Relaxed structures from a DFT study of interstitial H near the interface of amorphous Al2O3 on amorphous InGaZn4O7

They can include metastable forms and reference structures, such as a clean host or a free molecule. Learned potentials proposed many of the starting structures, and made any amorphous part.

A periodic cell (Al52Ga11HIn11O155Zn44, net moment 1 μB), relaxed in r2SCAN:
274
Lattice="11 0 0 0 11 0 0 0 25.5228" pbc="T T T"
Al 3.606 1.359 0.046
Zn 3.551 4.386 0.065
Zn 0.54 1.332 0.23
O 5.494 3.865 0.175
O 8.559 7.771 0.185
Al 10.665 4.581 0.358
Zn 2.228 6.965 0.388
Zn 5.077 8.64 0.404
Ga 6.628 0.504 0.52
Zn 10.506 7.903 0.476
O 6.995 9.735 0.596
In 7.557 5.82 0.684
O 3.192 8.846 0.795
Zn 8.61 2.297 1.442
O 2.985 5.599 1.448
O 6.001 7.206 1.441
O 3.939 1.871 1.703
O 10.41 1.54 1.846
O 6.864 1.361 2.129
O 7.74 3.974 2.061
O 10.844 4.463 2.144
O 0.87 7.59 2.086
In 7.742 8.45 2.144
In 5.685 3.183 2.291
Zn 4.463 6.501 2.396
Zn 1.353 5.679 2.599
O 8.677 6.58 2.553
Zn 2.359 8.882 2.646
Zn 10.709 10.886 2.825
O 9.541 9.337 2.999
O 1.672 10.669 3.04
Ga 3.051 0.942 3.055
Zn 0.336 2.766 3.176
O 4.868 4.862 3.344
Zn 10.5 7.66 3.532
In 8.941 4.798 3.632
O 3.797 7.894 3.626
O 6.964 9.565 3.698
Zn 6.347 0.59 3.845
O 2.159 2.414 3.818
O 4.423 10.954 3.785
O 5.457 2.471 4.419
Zn 5.234 8.978 4.44
O 1.942 5.449 4.462
O 10.193 3.345 4.714
In 3.424 3.834 4.7
Ga 8.672 9.989 4.66
O 10.307 0.14 4.823
Zn 5.748 5.759 4.839
O 0.965 8.378 4.826
O 9.947 6.324 5.035
Zn 2.627 7.264 5.085
Zn 1.086 10.332 5.187
O 7.567 4.994 5.27
O 7.686 0.431 5.372
Zn 4.358 0.621 5.639
O 6.387 7.387 5.577
In 0.366 4.813 5.772
Zn 9.456 1.592 5.894
Ga 8.161 6.834 5.917
O 8.934 8.653 5.924
O 2.509 0.285 6.137
O 4.678 4.661 6.113
In 6.473 3.249 6.184
O 5.002 9.77 6.22
In 10.828 7.98 6.588
O 1.884 3.587 6.664
O 3.313 7.682 6.834
Zn 1.542 1.669 6.943
Zn 6.634 10.782 6.896
O 5.449 1.461 7.056
O 8.24 2.484 7.15
Zn 5.384 8.115 7.22
Zn 2.976 9.62 7.313
O 0.6 6.182 7.443
O 0.906 9.503 7.445
O 10.754 1.491 7.58
O 8.706 6.766 7.748
Zn 4.703 5.119 7.988
O 6.264 4.017 8.249
Zn 2.379 6.794 8.232
O 6.735 9.589 8.407
Zn 9.743 2.869 8.526
Ga 2.015 3.818 8.523
Zn 4.268 1.179 8.556
O 5.608 6.753 8.564
Zn 0.126 10.843 8.573
Zn 7.037 2.315 8.76
O 2.622 2.12 8.934
Zn 7.318 5.58 8.86
Zn 10.265 5.712 8.914
O 3.886 10.295 8.94
In 8.314 8.435 9.042
O 3.147 5.099 9.164
O 0.433 3.984 9.421
O 8.834 4.443 9.393
O 9.524 10.068 9.565
O 5.735 1.378 9.917
O 2.433 7.663 9.898
Zn 5.673 10.185 10.049
O 8.619 1.996 10.091
O 1.171 10.956 10.248
O 10.479 7.108 10.261
O 7.543 7.053 10.423
Zn 5.534 7.276 10.415
Ga 8.542 0.268 10.686
In 2.852 9.587 10.668
In 2.197 1.674 10.974
Ga 8.494 3.646 11.116
Ga 1.123 7.195 11.063
Zn 3.492 5.107 11.196
Zn 10.762 9.795 11.19
O 4.756 8.815 11.296
O 7.16 10.316 11.307
Ga 5.484 2.438 11.369
O 6.689 3.85 11.421
Zn 0.433 4.357 11.352
O 3.797 3.19 11.628
Zn 9.008 6.923 11.693
O 3.515 0.293 11.812
O 9.654 4.91 11.891
O 4.95 6.119 11.97
O 1.196 8.78 12.004
O 9.753 0.203 12.082
O 1.706 5.71 12.079
O 0.753 2.614 12.19
O 9.352 8.604 12.63
Zn 6.499 5.31 12.76
Ga 10.249 1.706 12.891
O 8.627 2.631 12.971
Zn 4.68 7.802 13.012
Zn 7.704 9.554 12.989
O 5.715 1.579 13.104
Al 4.175 0.514 13.404
O 7.995 6.212 13.646
Zn 10.998 8.671 13.606
Zn 4.29 3.323 13.809
Zn 9.664 5.3 13.795
O 2.935 7.496 13.93
Al 1.916 6.036 14.024
Ga 7.152 2.421 14.08
O 0.145 6.744 14.14
O 6.319 8.289 14.143
O 3.269 1.684 14.252
Zn 1.61 2.635 14.251
O 6.199 4.056 14.315
O 2.784 4.479 14.252
O 4.211 9.96 14.336
O 0.07 1.352 14.454
O 7.175 10.629 14.597
O 10.65 3.923 14.691
O 1.211 9.704 14.775
H 10.131 3.123 14.874
Al 2.808 8.93 14.934
Al 7.581 7.305 14.985
Al 5.767 9.732 15.264
Al 0.334 0.049 15.555
O 7.864 1.918 15.765
O 9.113 7.873 15.792
Al 10.886 6.894 15.949
O 9.675 10.464 15.942
Al 8.091 0.194 15.954
Al 5.919 4.751 16.043
O 1.409 5.784 15.968
O 4.355 5.733 16.053
O 1.785 3.2 16.217
O 4.675 3.258 16.165
Al 3.16 4.344 16.158
O 6.895 6.339 16.284
Al 0.301 4.322 16.367
O 5.276 0.149 16.553
O 3.123 8.374 16.572
O 9.964 5.573 16.66
O 6.385 8.901 16.724
O 7.369 4.083 17.024
O 0.31 8.275 17.035
Al 9.719 9.044 16.98
O 0.871 0.524 17.07
Al 4.705 1.759 17.093
O 10.628 3.068 17.359
Al 3.551 6.489 17.503
Al 1.397 2.084 17.573
Al 7.695 2.407 17.551
Al 8.455 5.368 17.566
O 7.662 0.1 17.708
Al 1.89 8.661 17.834
O 3.18 1.543 17.918
O 3.061 4.759 17.945
Al 6.426 7.49 17.861
Al 6.029 10.273 17.996
O 6.038 2.292 18.249
O 5.035 6.583 18.497
O 7.748 6.609 18.632
O 2.396 7.209 18.637
O 9.414 9.462 18.666
O 8.902 1.944 18.82
O 2.181 10.039 18.848
Al 10.277 3.164 19.104
O 9.131 4.569 19.095
O 5.978 8.852 19.104
Al 8.959 0.198 19.223
Al 3.25 0.39 19.243
O 1.261 2.888 19.169
O 5.019 0.133 19.339
Al 2.53 4.177 19.535
Al 5.695 3.107 19.763
O 3.94 3.111 20.141
O 6.439 4.684 20.074
O 1.111 5.312 20.072
Al 5.192 5.934 20.139
O 0.683 8.426 20.138
Al 9.953 8.508 20.057
Al 8.187 5.614 20.183
O 10.635 0.288 20.252
Al 1.981 6.974 20.348
Al 1.145 10.154 20.43
O 9.352 6.976 20.483
O 7.747 10.928 20.528
Al 5.011 8.654 20.589
O 3.557 5.579 20.652
O 2.411 0.414 20.81
Al 6.065 0.357 20.861
O 10.459 3.062 20.954
O 3.283 8.341 20.987
O 5.894 2.075 21.176
O 5.841 7.178 21.218
Al 0.556 4.365 21.428
O 9.44 9.198 21.612
Al 10.726 1.458 21.674
O 5.299 9.987 21.675
Al 4.237 2.636 21.883
O 8.345 5.557 22.043
O 2.171 3.777 22.059
O 1.811 6.651 22.152
Al 9.006 7.313 22.2
Al 8.384 10.521 22.218
O 0.897 10.086 22.366
O 9.219 1.152 22.531
Al 3.263 5.342 22.535
Al 2.32 0.323 22.598
O 3.941 1.142 22.781
O 4.7 4.094 22.83
Al 2.952 8.074 22.767
O 1.047 1.636 22.931
O 6.827 0.328 23.005
O 10.771 4.823 22.969
O 7.617 7.93 23.042
Al 5.955 7.228 23.12
O 4.19 6.835 23.174
O 10.421 7.517 23.271
O 7.534 3.386 23.406
Al 8.94 4.585 23.352
Al 10.598 9.325 23.414
Al 5.054 10.566 23.403
O 3.229 9.847 23.49
Al 7.883 1.669 23.57
Al 0.794 6.367 23.672
Al 1.622 3.276 23.789
O 8.949 9.963 23.888
Al 6.022 4.219 24.024
O 2.257 5.1 24.107
O 5.732 8.877 24.111
O 6.508 5.883 24.237
O 1.916 7.87 24.244
Al 7.694 8.902 24.573
O 3.009 2.743 24.752
Al 2.106 9.572 25.034
O 5.034 0.418 25.09
O 0.378 3.16 25.118
O 9.059 4.737 25.131
O 0.281 9.546 25.114
O 8.005 1.478 25.291
O 0.317 6.15 25.433
O 2.162 0.33 25.495

A periodic cell (Al52Ga11HIn11O155Zn44, charge -1), relaxed in r2SCAN:
274
Lattice="11 0 0 0 11 0 0 0 25.5228" pbc="T T T"
Al 3.6 1.352 0.035
Zn 3.542 4.378 0.071
Zn 0.535 1.327 0.24
O 5.482 3.852 0.165
O 8.554 7.762 0.178
Al 10.657 4.571 0.355
Zn 2.203 6.972 0.413
Zn 5.067 8.629 0.41
Ga 6.616 0.493 0.522
Zn 10.493 7.891 0.499
O 6.99 9.724 0.593
In 7.545 5.801 0.691
O 3.183 8.849 0.794
Zn 8.6 2.281 1.449
O 2.976 5.592 1.444
O 5.986 7.197 1.433
O 3.931 1.857 1.69
O 10.399 1.52 1.835
O 6.853 1.348 2.126
O 7.721 3.954 2.052
O 10.84 4.449 2.135
O 0.87 7.578 2.081
In 7.736 8.432 2.149
In 5.669 3.169 2.3
Zn 4.458 6.485 2.404
O 8.646 6.549 2.526
Zn 1.349 5.654 2.613
Zn 2.361 8.875 2.662
Zn 10.709 10.873 2.83
O 9.543 9.314 2.999
O 1.671 10.662 3.019
Ga 3.05 0.934 3.057
Zn 0.327 2.75 3.176
O 4.859 4.846 3.349
Zn 10.52 7.657 3.548
In 8.931 4.78 3.626
O 3.797 7.884 3.627
O 6.97 9.555 3.7
Zn 6.356 0.572 3.844
O 2.154 2.408 3.806
O 4.428 10.937 3.766
O 5.439 2.445 4.432
Zn 5.228 8.98 4.441
O 1.931 5.445 4.473
O 10.175 3.322 4.703
In 3.407 3.827 4.727
Ga 8.68 9.978 4.668
O 10.313 0.125 4.82
Zn 5.747 5.758 4.839
O 0.981 8.381 4.824
O 9.936 6.329 5.013
Zn 2.63 7.248 5.095
Zn 1.096 10.337 5.203
O 7.562 4.985 5.265
O 7.695 0.428 5.367
Zn 4.382 0.656 5.617
O 6.394 7.389 5.57
In 0.344 4.801 5.787
Zn 9.46 1.602 5.876
Ga 8.169 6.828 5.908
O 8.938 8.657 5.951
O 2.536 0.303 6.117
O 4.691 4.661 6.119
In 6.479 3.251 6.187
O 5.006 9.782 6.219
In 10.846 7.995 6.594
O 1.912 3.588 6.657
O 3.331 7.686 6.834
Zn 1.548 1.675 6.924
Zn 6.643 10.784 6.897
O 5.47 1.462 7.069
O 8.245 2.48 7.153
Zn 5.395 8.111 7.211
Zn 3.014 9.637 7.291
O 0.612 6.198 7.448
O 0.936 9.53 7.426
O 10.764 1.494 7.568
O 8.696 6.736 7.741
Zn 4.709 5.118 7.991
Zn 2.391 6.801 8.232
O 6.266 4.011 8.266
O 6.744 9.592 8.409
Zn 9.749 2.879 8.509
Ga 2.025 3.82 8.518
Zn 4.274 1.183 8.552
O 5.611 6.755 8.566
Zn 0.134 10.851 8.562
Zn 7.043 2.3 8.754
O 2.637 2.127 8.945
Zn 7.322 5.576 8.854
Zn 10.274 5.709 8.901
O 3.901 10.298 8.943
In 8.332 8.428 9.006
O 3.154 5.101 9.172
O 0.444 3.979 9.424
O 8.842 4.445 9.399
O 9.536 10.066 9.568
O 5.739 1.375 9.923
O 2.45 7.663 9.907
Zn 5.688 10.187 10.045
O 8.633 1.993 10.096
O 1.181 10.957 10.244
O 10.492 7.102 10.261
O 7.552 7.067 10.418
Zn 5.547 7.285 10.414
Ga 8.552 0.264 10.686
In 2.864 9.592 10.663
In 2.197 1.681 10.971
Ga 8.505 3.645 11.109
Ga 1.134 7.192 11.062
Zn 3.502 5.112 11.182
Zn 10.78 9.799 11.174
Zn 0.441 4.357 11.347
O 4.766 8.82 11.304
O 7.159 10.338 11.324
Ga 5.495 2.433 11.37
O 6.703 3.841 11.439
O 3.815 3.197 11.651
Zn 9.018 6.925 11.675
O 3.504 0.295 11.828
O 9.662 4.91 11.895
O 4.957 6.12 11.972
O 1.197 8.779 12.007
O 9.763 0.19 12.09
O 1.712 5.711 12.091
O 0.761 2.616 12.208
O 9.34 8.585 12.655
Zn 6.505 5.308 12.759
Ga 10.254 1.7 12.891
O 8.635 2.627 12.987
Zn 4.679 7.799 13.008
Zn 7.702 9.55 12.987
O 5.719 1.571 13.111
Al 4.177 0.518 13.412
Zn 10.996 8.671 13.6
O 7.992 6.196 13.664
Zn 4.282 3.334 13.779
Zn 9.67 5.304 13.789
O 2.937 7.494 13.938
Al 1.916 6.035 14.019
Ga 7.151 2.423 14.078
Zn 1.614 2.63 14.248
O 0.15 6.745 14.15
O 6.312 8.279 14.154
O 3.281 1.689 14.273
O 6.19 4.052 14.32
O 2.781 4.479 14.264
O 4.208 9.961 14.344
O 0.07 1.351 14.462
O 7.172 10.617 14.606
O 10.65 3.927 14.697
O 1.209 9.701 14.78
H 10.13 3.126 14.867
Al 2.807 8.93 14.936
Al 7.579 7.298 14.989
Al 5.763 9.722 15.267
Al 0.332 0.046 15.558
O 7.856 1.912 15.771
O 9.106 7.868 15.804
O 9.672 10.462 15.946
Al 8.086 0.189 15.957
Al 5.913 4.744 16.044
O 1.407 5.782 15.982
Al 10.886 6.889 15.955
O 4.352 5.731 16.059
O 1.782 3.195 16.223
O 4.675 3.26 16.183
Al 3.158 4.338 16.159
O 6.895 6.333 16.295
Al 0.299 4.318 16.371
O 5.271 0.144 16.561
O 3.119 8.372 16.575
O 9.962 5.572 16.67
O 6.373 8.895 16.732
O 7.363 4.078 17.028
O 0.306 8.273 17.039
Al 9.716 9.041 16.981
O 0.865 0.518 17.077
Al 4.7 1.754 17.094
O 10.625 3.063 17.361
Al 3.543 6.483 17.504
Al 1.393 2.079 17.575
Al 7.69 2.403 17.551
Al 8.445 5.368 17.564
O 7.66 0.089 17.711
Al 1.886 8.659 17.835
O 3.176 1.534 17.922
Al 6.419 7.485 17.865
O 3.057 4.754 17.95
Al 6.024 10.268 18.002
O 6.036 2.281 18.253
O 5.025 6.582 18.501
O 7.739 6.604 18.64
O 2.388 7.204 18.637
O 9.41 9.454 18.666
O 8.897 1.936 18.819
O 2.177 10.033 18.851
Al 10.27 3.159 19.103
O 9.122 4.561 19.093
O 5.975 8.846 19.11
Al 8.951 0.19 19.222
Al 3.246 0.384 19.25
O 1.257 2.881 19.171
O 5.014 0.126 19.349
Al 2.524 4.171 19.539
Al 5.688 3.097 19.764
O 3.934 3.1 20.14
O 6.431 4.675 20.071
O 1.103 5.308 20.068
Al 5.184 5.925 20.14
O 0.678 8.421 20.14
Al 9.949 8.498 20.055
Al 8.182 5.607 20.184
O 10.628 0.282 20.251
Al 1.974 6.968 20.348
Al 1.138 10.149 20.435
O 9.355 6.963 20.481
O 7.741 10.922 20.525
O 3.549 5.569 20.649
Al 5.005 8.643 20.59
O 2.404 0.405 20.814
Al 6.061 0.35 20.876
O 10.45 3.056 20.95
O 3.278 8.33 20.986
O 5.888 2.07 21.178
O 5.836 7.167 21.217
Al 0.546 4.362 21.425
O 9.426 9.188 21.603
Al 10.719 1.454 21.673
O 5.292 9.973 21.677
Al 4.229 2.627 21.883
O 2.163 3.771 22.05
O 8.334 5.552 22.039
O 1.805 6.644 22.149
Al 9.001 7.308 22.197
Al 8.381 10.513 22.216
O 0.884 10.081 22.369
O 9.211 1.145 22.527
Al 3.255 5.332 22.534
Al 2.31 0.316 22.606
O 3.935 1.131 22.776
O 4.693 4.088 22.821
Al 2.947 8.062 22.769
O 1.04 1.634 22.921
O 6.819 0.32 22.989
O 10.759 4.82 22.961
O 7.61 7.925 23.038
Al 5.951 7.218 23.121
O 4.185 6.823 23.168
O 10.418 7.512 23.263
O 7.524 3.378 23.397
Al 8.928 4.58 23.351
Al 10.594 9.315 23.425
Al 5.045 10.547 23.404
O 3.223 9.832 23.481
Al 7.874 1.662 23.567
Al 0.789 6.361 23.675
Al 1.616 3.271 23.786
O 8.943 9.955 23.883
Al 6.013 4.21 24.021
O 2.246 5.09 24.099
O 5.723 8.866 24.11
O 6.504 5.872 24.228
O 1.913 7.858 24.244
Al 7.69 8.891 24.576
O 3.009 2.738 24.739
Al 2.098 9.562 25.033
O 5.026 0.406 25.08
O 0.372 3.153 25.109
O 9.051 4.726 25.124
O 0.275 9.529 25.118
O 7.989 1.467 25.285
O 0.305 6.142 25.427
O 2.152 0.329 25.45

A periodic cell (Al52Ga11HIn11O155Zn44, charge -1), relaxed in r2SCAN:
274
Lattice="11 0 0 0 11 0 0 0 25.5228" pbc="T T T"
Al 3.595 1.344 0.031
Zn 3.533 4.379 0.063
Zn 0.527 1.32 0.234
O 5.48 3.872 0.16
O 8.535 7.741 0.172
Al 10.649 4.561 0.354
Zn 2.191 6.977 0.424
Zn 5.055 8.619 0.407
Ga 6.608 0.48 0.522
Zn 10.478 7.88 0.475
O 6.976 9.711 0.597
In 7.524 5.787 0.691
O 3.172 8.846 0.794
Zn 8.589 2.274 1.441
O 2.964 5.585 1.442
O 5.972 7.186 1.43
O 3.924 1.853 1.686
O 10.388 1.514 1.829
O 6.843 1.343 2.122
O 7.709 3.945 2.052
O 10.826 4.441 2.136
O 0.858 7.574 2.076
In 7.723 8.422 2.152
In 5.657 3.164 2.299
Zn 4.443 6.48 2.404
O 8.63 6.54 2.527
Zn 1.336 5.647 2.609
Zn 2.344 8.877 2.66
Zn 10.693 10.869 2.832
O 9.527 9.31 3.004
O 1.657 10.665 3.013
Ga 3.037 0.934 3.052
Zn 0.313 2.742 3.177
O 4.845 4.84 3.348
Zn 10.508 7.653 3.539
In 8.921 4.771 3.622
O 3.783 7.885 3.62
O 6.958 9.556 3.7
Zn 6.345 0.575 3.843
O 2.144 2.41 3.799
O 4.415 10.938 3.763
O 5.435 2.443 4.431
Zn 5.21 8.987 4.427
O 1.918 5.444 4.47
O 10.163 3.316 4.706
In 3.395 3.824 4.73
Ga 8.665 9.977 4.674
O 10.297 0.126 4.822
Zn 5.741 5.745 4.833
O 0.966 8.384 4.817
O 9.923 6.332 5.009
Zn 2.613 7.249 5.085
Zn 1.078 10.341 5.21
O 7.555 4.971 5.265
O 7.685 0.436 5.365
Zn 4.364 0.659 5.613
O 6.388 7.381 5.553
In 0.332 4.797 5.785
Zn 9.45 1.602 5.89
Ga 8.16 6.819 5.896
O 8.919 8.661 5.969
O 2.519 0.308 6.113
O 4.684 4.653 6.119
In 6.471 3.243 6.198
O 4.998 9.784 6.21
In 10.838 7.992 6.588
O 1.898 3.593 6.662
O 3.312 7.695 6.823
Zn 6.624 10.805 6.892
Zn 1.549 1.675 6.953
O 5.444 1.472 7.064
O 8.23 2.467 7.181
Zn 5.368 8.107 7.182
Zn 2.999 9.647 7.292
O 0.603 6.195 7.443
O 0.918 9.537 7.417
O 10.754 1.499 7.58
O 8.69 6.72 7.728
Zn 4.7 5.119 7.989
Zn 2.383 6.804 8.225
O 6.259 4.017 8.276
O 6.732 9.637 8.414
Zn 9.744 2.874 8.536
Ga 2.012 3.835 8.523
O 5.603 6.764 8.538
Zn 4.271 1.197 8.563
Zn 0.118 10.848 8.566
Zn 7.042 2.319 8.792
Zn 7.321 5.581 8.844
O 2.616 2.13 8.928
Zn 10.272 5.703 8.901
In 8.311 8.446 8.937
O 3.88 10.318 8.936
O 3.149 5.111 9.173
O 8.835 4.446 9.421
O 0.444 3.99 9.452
O 9.525 10.055 9.57
O 5.73 1.39 9.944
O 2.443 7.682 9.89
O 8.644 1.998 10.14
Zn 5.684 10.201 10.056
O 10.511 7.098 10.253
O 1.153 10.958 10.254
O 7.543 7.093 10.369
Zn 5.534 7.283 10.387
Ga 8.539 0.253 10.684
In 2.851 9.604 10.656
In 2.175 1.692 10.957
Ga 8.502 3.664 11.14
Ga 1.151 7.193 11.061
Zn 3.508 5.101 11.193
Zn 10.767 9.765 11.178
O 4.76 8.831 11.261
O 7.155 10.333 11.344
Ga 5.457 2.446 11.399
Zn 0.424 4.383 11.381
O 6.699 3.824 11.473
O 3.77 3.19 11.644
Zn 8.999 6.952 11.605
O 3.479 0.305 11.818
O 9.643 4.945 11.922
O 4.965 6.126 11.958
O 1.192 8.77 12.019
O 9.729 0.132 12.111
O 1.727 5.732 12.112
O 0.706 2.605 12.188
O 9.376 8.529 12.694
Zn 6.487 5.295 12.791
Ga 10.236 1.638 12.894
Zn 4.74 7.842 12.974
Zn 7.747 9.555 13.004
O 5.664 1.58 13.14
O 8.637 2.607 13.055
Al 4.123 0.538 13.411
Zn 0.026 8.645 13.648
O 7.93 6.24 13.678
Zn 9.721 5.636 13.761
O 3.015 7.555 13.897
Zn 4.284 3.287 13.952
Al 2.038 6.085 14.042
Ga 7.119 2.376 14.119
O 6.313 8.352 14.116
Zn 1.557 2.66 14.157
H 9.645 3.392 14.239
O 3.181 1.668 14.281
O 6.18 4.029 14.341
O 2.675 4.412 14.261
O 0.269 6.737 14.3
O 4.22 10.012 14.344
O 0.068 1.364 14.468
O 10.358 3.98 14.575
O 7.22 10.648 14.607
O 1.234 9.712 14.775
Al 2.846 8.968 14.931
Al 7.519 7.343 15.006
Al 5.78 9.781 15.252
Al 0.336 0.041 15.543
O 7.784 1.897 15.805
O 8.997 7.84 15.883
Al 8.107 0.188 15.999
Al 5.891 4.776 16.042
O 4.33 5.679 16.008
O 1.846 6.016 16.037
O 9.701 10.441 15.961
O 4.558 3.238 16.14
Al 0.241 6.764 16.126
Al 2.991 4.394 16.154
O 1.466 3.262 16.262
Al 10.788 3.892 16.285
O 6.764 6.395 16.258
O 5.318 0.177 16.56
O 3.155 8.463 16.579
O 6.33 8.91 16.706
O 10.162 5.518 16.762
O 0.904 0.549 17.042
O 7.405 4.188 16.974
Al 9.708 8.987 16.98
Al 4.818 1.793 17.104
O 0.339 8.274 17.059
O 9.829 2.909 17.284
Al 3.456 6.47 17.399
Al 7.937 2.564 17.54
Al 1.602 2.001 17.55
Al 8.528 5.407 17.592
O 7.716 10.991 17.741
Al 6.367 7.463 17.803
Al 1.929 8.697 17.842
O 3.045 4.7 17.946
O 3.269 1.544 17.951
Al 6.05 10.252 17.991
O 6.144 2.362 18.199
O 4.968 6.558 18.437
O 7.725 6.616 18.607
O 2.377 7.206 18.615
O 9.464 9.429 18.683
O 1.055 2.942 18.933
O 2.207 10.066 18.863
O 8.749 1.895 19.1
Al 10.153 3.074 19.145
O 9.11 4.572 19.137
O 5.928 8.824 19.08
Al 8.909 0.134 19.255
O 5.079 0.156 19.346
Al 3.319 0.372 19.289
Al 2.487 4.186 19.52
Al 5.71 3.088 19.73
O 3.911 3.078 20.117
O 6.408 4.686 20.061
O 1.091 5.299 20.065
Al 5.149 5.926 20.077
Al 9.979 8.498 20.079
Al 8.128 5.632 20.189
O 0.707 8.42 20.152
O 10.651 0.263 20.269
Al 1.986 6.965 20.335
Al 1.157 10.154 20.445
O 9.319 6.984 20.481
O 3.527 5.561 20.627
Al 5.005 8.632 20.579
O 7.731 10.79 20.567
O 2.422 0.429 20.82
Al 6.089 0.337 20.906
O 10.494 3.032 20.961
O 3.276 8.321 20.979
O 5.893 2.069 21.159
O 5.827 7.146 21.186
Al 0.526 4.379 21.434
Al 10.715 1.429 21.689
O 9.497 9.185 21.653
O 5.263 9.968 21.67
Al 4.244 2.615 21.863
O 2.142 3.766 22.032
O 8.323 5.554 22.042
O 1.796 6.635 22.142
Al 9.002 7.297 22.207
Al 8.379 10.47 22.243
O 0.914 10.073 22.377
O 9.201 1.12 22.53
Al 3.247 5.323 22.516
Al 2.319 0.316 22.618
O 3.943 1.132 22.78
O 4.683 4.079 22.806
Al 2.942 8.054 22.762
O 1.04 1.62 22.935
O 6.803 0.314 22.977
O 10.739 4.821 22.965
O 7.598 7.948 23.003
O 4.182 6.813 23.149
Al 5.946 7.209 23.094
O 10.411 7.491 23.283
O 7.514 3.37 23.39
Al 8.911 4.58 23.356
Al 10.589 9.303 23.406
Al 5.036 10.535 23.403
O 3.229 9.823 23.486
Al 7.863 1.653 23.559
Al 0.792 6.349 23.679
Al 1.615 3.259 23.779
O 8.933 9.941 23.909
Al 6.002 4.21 24.007
O 2.241 5.077 24.084
O 5.72 8.851 24.108
O 6.51 5.871 24.204
O 1.917 7.845 24.242
Al 7.673 8.875 24.578
O 3.008 2.734 24.737
Al 2.091 9.554 25.026
O 5.02 0.393 25.081
O 0.369 3.147 25.105
O 9.04 4.716 25.129
O 0.27 9.516 25.106
O 7.974 1.458 25.278
O 2.146 0.323 25.441
O 0.305 6.129 25.431
